Relaxed surfaces of IrPt (C2/m)

Miller indices refer to the conventional cell with roughly a = 8.7 Å, b = 3.9 Å, c = 11.7 Å, beta = 116.7°. A slab's termination, or an adsorbate's site, needn't be the most stable one. Unless it was free, the lattice is the bulk crystal's, which may come from another functional.

A (31-3) slab (24 Ir and 24 Pt atoms), relaxed in r2SCAN:
48
Lattice="7.2602 0 0 2.0283 10.8488 0 0 0 21.1535" pbc="T T F"
Pt 5.41 7.445 7.139
Pt 6.98 2.776 7.195
Pt 2.317 3.683 7.18
Pt 4.896 4.617 7.194
Pt 7.471 5.586 7.168
Pt 2.794 6.514 7.158
Ir 6.447 0.116 7.316
Ir 1.806 0.995 7.322
Ir 4.387 1.866 7.317
Ir 8.01 8.369 7.284
Ir 3.319 9.238 7.303
Ir 5.911 10.107 7.3
Pt 1.806 5.231 9.437
Pt 4.383 6.189 9.43
Pt 6.944 7.077 9.437
Ir 4.868 8.931 9.442
Ir 3.361 0.713 9.495
Ir 5.97 1.613 9.502
Ir 1.306 2.482 9.487
Pt 3.888 3.415 9.502
Pt 6.483 4.309 9.476
Pt 2.275 8 9.474
Ir 7.456 9.827 9.47
Ir 2.791 10.705 9.495
Ir 4.939 0.45 11.658
Ir 0.278 1.307 11.658
Ir 2.873 2.184 11.683
Ir 5.46 3.08 11.712
Pt 0.794 4.012 11.68
Pt 3.385 4.935 11.717
Pt 5.945 5.823 11.724
Pt 8.523 6.78 11.717
Pt 3.845 7.703 11.677
Pt 6.44 8.597 11.651
Ir 9.022 9.53 11.666
Ir 4.359 10.399 11.651
Ir 6.495 0.168 13.831
Ir 1.853 1.046 13.838
Ir 5.942 10.146 13.837
Ir 4.418 1.905 13.853
Ir 7.009 2.774 13.85
Ir 2.319 3.643 13.869
Pt 4.919 4.566 14.015
Pt 7.535 5.497 13.996
Pt 2.858 6.426 13.985
Pt 5.433 7.395 13.96
Pt 8.012 8.329 13.973
Pt 3.348 9.235 13.958

A (31-3) slab with H2O added as an adsorbate (2 H, 24 Ir, 1 O and 24 Pt atoms), relaxed in r2SCAN with the first 24 atoms held:
51
Lattice="7.2602 0 0 2.0283 10.8488 0 0 0 21.1535" pbc="T T F"
Pt 6.98 2.776 5.945
Pt 2.317 3.683 5.93
Pt 4.896 4.617 5.944
Pt 7.471 5.586 5.918
Pt 2.794 6.514 5.908
Pt 5.41 7.445 5.889
Ir 8.01 8.369 6.034
Ir 6.447 0.116 6.066
Ir 1.806 0.995 6.072
Ir 4.387 1.866 6.067
Ir 3.319 9.238 6.053
Ir 5.911 10.107 6.05
Ir 3.361 0.713 8.245
Ir 1.306 2.482 8.237
Pt 6.483 4.309 8.226
Pt 1.806 5.231 8.187
Pt 4.383 6.189 8.18
Pt 6.944 7.077 8.187
Pt 2.275 8 8.224
Ir 4.868 8.931 8.192
Ir 7.456 9.827 8.22
Ir 2.791 10.705 8.245
Ir 5.97 1.613 8.252
Pt 3.888 3.415 8.252
Ir 4.937 0.45 10.405
Ir 0.281 1.309 10.41
Pt 0.803 4.007 10.449
Pt 3.849 7.701 10.422
Pt 6.444 8.599 10.403
Ir 9.025 9.53 10.415
Ir 4.359 10.402 10.399
Ir 2.87 2.19 10.454
Ir 5.456 3.079 10.456
Pt 3.383 4.926 10.476
Pt 5.948 5.826 10.46
Pt 8.526 6.78 10.467
Ir 6.492 0.164 12.581
Ir 1.848 1.028 12.584
Ir 4.43 1.892 12.601
Ir 6.989 2.767 12.592
Ir 5.943 10.144 12.587
Ir 2.296 3.66 12.681
Pt 2.858 6.449 12.731
Pt 5.436 7.396 12.709
Pt 8.013 8.332 12.727
Pt 3.351 9.231 12.707
Pt 4.939 4.578 12.755
Pt 7.523 5.524 12.752
O 2.379 3.76 14.917
H 3.302 4.029 15.055
H 1.851 4.555 15.086

A (31-3) slab with NH3 added as an adsorbate (3 H, 24 Ir, 1 N and 24 Pt atoms), relaxed in r2SCAN with the first 24 atoms held:
52
Lattice="7.2602 0 0 2.0283 10.8488 0 0 0 21.1535" pbc="T T F"
Pt 6.98 2.776 5.945
Pt 2.317 3.683 5.93
Pt 4.896 4.617 5.944
Pt 7.471 5.586 5.918
Pt 2.794 6.514 5.908
Pt 5.41 7.445 5.889
Ir 8.01 8.369 6.034
Ir 6.447 0.116 6.066
Ir 1.806 0.995 6.072
Ir 4.387 1.866 6.067
Ir 3.319 9.238 6.053
Ir 5.911 10.107 6.05
Ir 3.361 0.713 8.245
Ir 1.306 2.482 8.237
Pt 6.483 4.309 8.226
Pt 1.806 5.231 8.187
Pt 4.383 6.189 8.18
Pt 6.944 7.077 8.187
Pt 2.275 8 8.224
Ir 4.868 8.931 8.192
Ir 7.456 9.827 8.22
Ir 2.791 10.705 8.245
Ir 5.97 1.613 8.252
Pt 3.888 3.415 8.252
Ir 4.938 0.451 10.407
Ir 0.284 1.308 10.409
Pt 3.849 7.696 10.422
Pt 6.443 8.6 10.403
Ir 9.027 9.528 10.415
Ir 4.36 10.402 10.4
Ir 2.873 2.187 10.45
Ir 5.458 3.077 10.457
Pt 0.808 4.003 10.457
Pt 3.379 4.914 10.486
Pt 5.947 5.823 10.459
Pt 8.526 6.777 10.465
Ir 6.493 0.161 12.582
Ir 1.847 1.022 12.585
Ir 4.434 1.885 12.601
Ir 6.992 2.763 12.59
Ir 5.944 10.139 12.588
Ir 2.295 3.67 12.733
Pt 4.941 4.576 12.748
Pt 7.522 5.528 12.747
Pt 2.858 6.447 12.732
Pt 5.435 7.397 12.71
Pt 8.015 8.329 12.726
Pt 3.351 9.228 12.706
N 2.357 3.683 14.852
H 2.641 2.776 15.209
H 1.438 3.918 15.214
H 3.023 4.387 15.153

A (31-3) slab with NH3 added as an adsorbate (3 H, 24 Ir, 1 N and 24 Pt atoms), relaxed in r2SCAN with the first 24 atoms held:
52
Lattice="7.2602 0 0 2.0283 10.8488 0 0 0 21.1535" pbc="T T F"
Pt 6.98 2.776 5.945
Pt 2.317 3.683 5.93
Pt 4.896 4.617 5.944
Pt 7.471 5.586 5.918
Pt 2.794 6.514 5.908
Pt 5.41 7.445 5.889
Ir 8.01 8.369 6.034
Ir 6.447 0.116 6.066
Ir 1.806 0.995 6.072
Ir 4.387 1.866 6.067
Ir 3.319 9.238 6.053
Ir 5.911 10.107 6.05
Ir 3.361 0.713 8.245
Ir 1.306 2.482 8.237
Pt 6.483 4.309 8.226
Pt 1.806 5.231 8.187
Pt 4.383 6.189 8.18
Pt 6.944 7.077 8.187
Pt 2.275 8 8.224
Ir 4.868 8.931 8.192
Ir 7.456 9.827 8.22
Ir 2.791 10.705 8.245
Ir 5.97 1.613 8.252
Pt 3.888 3.415 8.252
Ir 4.938 0.449 10.409
Ir 0.278 1.306 10.408
Ir 2.873 2.187 10.427
Pt 0.786 4.011 10.43
Pt 3.843 7.703 10.449
Pt 6.443 8.596 10.393
Ir 9.024 9.532 10.417
Ir 4.358 10.397 10.398
Ir 5.455 3.08 10.456
Pt 3.369 4.955 10.494
Pt 5.94 5.827 10.47
Pt 1.272 6.78 10.502
Ir 6.492 0.175 12.583
Ir 1.845 1.047 12.585
Ir 4.407 1.895 12.601
Ir 7 2.771 12.603
Ir 2.307 3.621 12.611
Ir 5.942 10.141 12.589
Pt 7.5 5.483 12.75
Pt 5.446 7.41 12.709
Pt 7.994 8.359 12.729
Pt 3.343 9.26 12.708
Pt 4.925 4.544 12.755
Pt 2.834 6.409 12.822
N 2.877 6.496 14.933
H 3.568 7.181 15.221
H 3.125 5.585 15.304
H 1.961 6.769 15.272

A (113) slab (24 Ir and 24 Pt atoms), relaxed in r2SCAN:
48
Lattice="4.7545 0 0 -0.0797 16.5452 0 0 0 21.1924" pbc="T T F"
Pt 4.338 2.031 7.146
Pt 1.955 3.468 7.175
Pt 4.315 4.89 7.177
Pt 1.938 6.304 7.207
Pt 4.296 7.71 7.21
Pt 1.911 9.092 7.219
Ir 1.962 0.64 7.305
Ir 4.275 10.464 7.343
Ir 1.893 11.794 7.344
Ir 4.269 13.148 7.348
Ir 1.878 14.478 7.332
Ir 4.281 15.84 7.331
Pt 2.747 2.122 9.45
Pt 0.374 0.722 9.491
Pt 0.344 3.53 9.456
Pt 2.691 4.934 9.488
Pt 0.31 6.313 9.5
Ir 2.698 7.699 9.518
Ir 0.324 9.042 9.523
Ir 2.698 10.396 9.527
Ir 0.313 11.744 9.503
Ir 2.708 13.1 9.486
Ir 0.325 14.465 9.461
Pt 2.687 15.857 9.508
Pt 3.522 0.738 11.743
Pt 1.14 2.138 11.702
Pt 3.502 3.548 11.685
Ir 1.109 4.94 11.731
Ir 3.481 6.305 11.707
Ir 1.122 7.661 11.69
Ir 3.491 9.01 11.666
Ir 1.11 10.363 11.669
Ir 3.491 11.706 11.675
Pt 1.124 13.092 11.693
Pt 3.498 14.471 11.705
Pt 1.09 15.875 11.737
Ir 1.92 6.258 13.844
Ir 4.296 7.611 13.848
Ir 1.914 8.942 13.849
Ir 4.306 2.22 13.888
Ir 1.908 3.565 13.862
Ir 4.311 4.928 13.86
Pt 1.931 0.829 14.046
Pt 4.279 10.313 13.974
Pt 1.893 11.696 13.982
Pt 4.251 13.102 13.986
Pt 1.874 14.515 14.016
Pt 4.234 15.937 14.017

A (113) slab with H2O added as an adsorbate (2 H, 48 Ir, 1 O and 48 Pt atoms), relaxed in r2SCAN with the first 48 atoms held:
99
Lattice="9.509 0 0 -0.0797 16.5452 0 0 0 21.1924" pbc="T T F"
Pt 4.338 2.031 5.896
Pt 9.093 2.031 5.896
Pt 1.955 3.468 5.925
Pt 6.71 3.468 5.925
Pt 4.315 4.89 5.927
Pt 9.07 4.89 5.927
Pt 1.938 6.304 5.957
Pt 6.692 6.304 5.957
Pt 4.296 7.71 5.96
Pt 9.05 7.71 5.96
Pt 1.911 9.092 5.969
Pt 6.665 9.092 5.969
Ir 1.962 0.64 6.055
Ir 6.717 0.64 6.055
Ir 4.275 10.464 6.093
Ir 9.029 10.464 6.093
Ir 1.893 11.794 6.094
Ir 6.648 11.794 6.094
Ir 4.269 13.148 6.098
Ir 9.024 13.148 6.098
Ir 1.878 14.478 6.082
Ir 6.633 14.478 6.082
Ir 4.281 15.84 6.081
Ir 9.036 15.84 6.081
Pt 0.374 0.722 8.241
Pt 5.128 0.722 8.241
Pt 2.747 2.122 8.2
Pt 7.501 2.122 8.2
Pt 0.344 3.53 8.206
Pt 5.099 3.53 8.206
Pt 2.691 4.934 8.238
Pt 7.446 4.934 8.238
Pt 0.31 6.313 8.25
Pt 5.065 6.313 8.25
Ir 2.708 13.1 8.236
Ir 7.462 13.1 8.236
Ir 0.325 14.465 8.211
Ir 5.08 14.465 8.211
Ir 2.698 7.699 8.268
Ir 7.453 7.699 8.268
Ir 0.324 9.042 8.273
Ir 5.079 9.042 8.273
Ir 2.698 10.396 8.277
Ir 7.453 10.396 8.277
Ir 0.313 11.744 8.253
Ir 5.067 11.744 8.253
Pt 2.687 15.857 8.258
Pt 7.441 15.857 8.258
Pt 5.898 2.133 10.447
Pt 3.505 3.547 10.428
Ir 1.122 7.665 10.442
Ir 5.877 7.664 10.44
Ir 3.491 9.014 10.416
Ir 8.247 9.014 10.415
Ir 1.111 10.368 10.419
Ir 5.865 10.366 10.42
Ir 3.491 11.709 10.425
Ir 8.246 11.707 10.425
Pt 1.125 13.095 10.445
Pt 5.88 13.093 10.444
Pt 3.521 0.743 10.481
Pt 8.281 0.74 10.504
Pt 1.127 2.14 10.477
Pt 8.268 3.53 10.459
Ir 1.112 4.942 10.476
Ir 5.87 4.939 10.477
Ir 3.482 6.309 10.454
Ir 8.237 6.305 10.454
Pt 3.498 14.474 10.456
Pt 8.253 14.47 10.452
Pt 1.09 15.877 10.489
Pt 5.847 15.871 10.48
Ir 4.313 2.219 12.633
Ir 1.933 3.582 12.604
Ir 6.651 3.573 12.6
Ir 4.314 4.929 12.607
Ir 9.07 4.945 12.601
Ir 1.924 6.26 12.59
Ir 6.675 6.259 12.59
Ir 4.298 7.613 12.596
Ir 9.051 7.619 12.598
Ir 1.916 8.941 12.598
Ir 6.673 8.94 12.597
Ir 9.069 2.23 12.729
Pt 4.281 10.313 12.723
Pt 9.036 10.316 12.722
Pt 1.898 11.698 12.731
Pt 6.652 11.696 12.73
Pt 4.256 13.1 12.734
Pt 9.01 13.1 12.739
Pt 1.951 0.818 12.794
Pt 6.671 0.819 12.788
Pt 1.881 14.511 12.77
Pt 6.63 14.513 12.765
Pt 4.235 15.936 12.764
Pt 8.995 15.915 12.762
O 9.049 2.097 14.927
H 8.308 1.491 15.089
H 0.343 1.582 15.106

A (113) slab with NH3 added as an adsorbate (3 H, 48 Ir, 1 N and 48 Pt atoms), relaxed in r2SCAN with the first 48 atoms held:
100
Lattice="9.509 0 0 -0.0797 16.5452 0 0 0 21.1924" pbc="T T F"
Pt 4.338 2.031 5.896
Pt 9.093 2.031 5.896
Pt 1.955 3.468 5.925
Pt 6.71 3.468 5.925
Pt 4.315 4.89 5.927
Pt 9.07 4.89 5.927
Pt 1.938 6.304 5.957
Pt 6.692 6.304 5.957
Pt 4.296 7.71 5.96
Pt 9.05 7.71 5.96
Pt 1.911 9.092 5.969
Pt 6.665 9.092 5.969
Ir 1.962 0.64 6.055
Ir 6.717 0.64 6.055
Ir 4.275 10.464 6.093
Ir 9.029 10.464 6.093
Ir 1.893 11.794 6.094
Ir 6.648 11.794 6.094
Ir 4.269 13.148 6.098
Ir 9.024 13.148 6.098
Ir 1.878 14.478 6.082
Ir 6.633 14.478 6.082
Ir 4.281 15.84 6.081
Ir 9.036 15.84 6.081
Pt 0.374 0.722 8.241
Pt 5.128 0.722 8.241
Pt 2.747 2.122 8.2
Pt 7.501 2.122 8.2
Pt 0.344 3.53 8.206
Pt 5.099 3.53 8.206
Pt 2.691 4.934 8.238
Pt 7.446 4.934 8.238
Pt 0.31 6.313 8.25
Pt 5.065 6.313 8.25
Ir 2.708 13.1 8.236
Ir 7.462 13.1 8.236
Ir 0.325 14.465 8.211
Ir 5.08 14.465 8.211
Ir 2.698 7.699 8.268
Ir 7.453 7.699 8.268
Ir 0.324 9.042 8.273
Ir 5.079 9.042 8.273
Ir 2.698 10.396 8.277
Ir 7.453 10.396 8.277
Ir 0.313 11.744 8.253
Ir 5.067 11.744 8.253
Pt 2.687 15.857 8.258
Pt 7.441 15.857 8.258
Pt 1.143 2.135 10.445
Pt 8.255 3.547 10.429
Ir 1.123 7.661 10.441
Ir 5.876 7.663 10.442
Ir 3.493 9.013 10.416
Ir 8.245 9.013 10.416
Ir 1.111 10.364 10.42
Ir 5.866 10.367 10.419
Ir 3.491 11.706 10.426
Ir 8.246 11.708 10.425
Pt 1.126 13.093 10.444
Pt 5.879 13.094 10.445
Pt 3.53 0.746 10.512
Pt 8.275 0.744 10.481
Pt 5.873 2.142 10.485
Pt 3.515 3.527 10.462
Ir 1.117 4.935 10.479
Ir 5.865 4.94 10.476
Ir 3.482 6.302 10.454
Ir 8.236 6.307 10.454
Pt 3.5 14.472 10.453
Pt 8.253 14.474 10.455
Pt 1.096 15.874 10.48
Pt 5.843 15.878 10.487
Ir 9.067 2.218 12.632
Ir 1.896 3.569 12.601
Ir 6.685 3.583 12.606
Ir 4.315 4.946 12.601
Ir 9.068 4.928 12.61
Ir 1.919 6.259 12.591
Ir 6.679 6.261 12.591
Ir 4.296 7.618 12.599
Ir 9.051 7.612 12.596
Ir 1.918 8.939 12.597
Ir 6.671 8.941 12.598
Pt 4.281 10.314 12.722
Pt 9.035 10.313 12.722
Pt 1.897 11.695 12.73
Pt 6.652 11.698 12.731
Pt 4.255 13.1 12.738
Pt 9.01 13.1 12.734
Pt 1.912 0.817 12.782
Pt 6.707 0.816 12.785
Ir 4.316 2.228 12.798
Pt 1.876 14.512 12.764
Pt 6.633 14.51 12.768
Pt 4.239 15.919 12.764
Pt 8.989 15.93 12.763
N 4.287 2.154 14.9
H 5.019 1.527 15.218
H 3.39 1.802 15.219
H 4.445 3.076 15.293
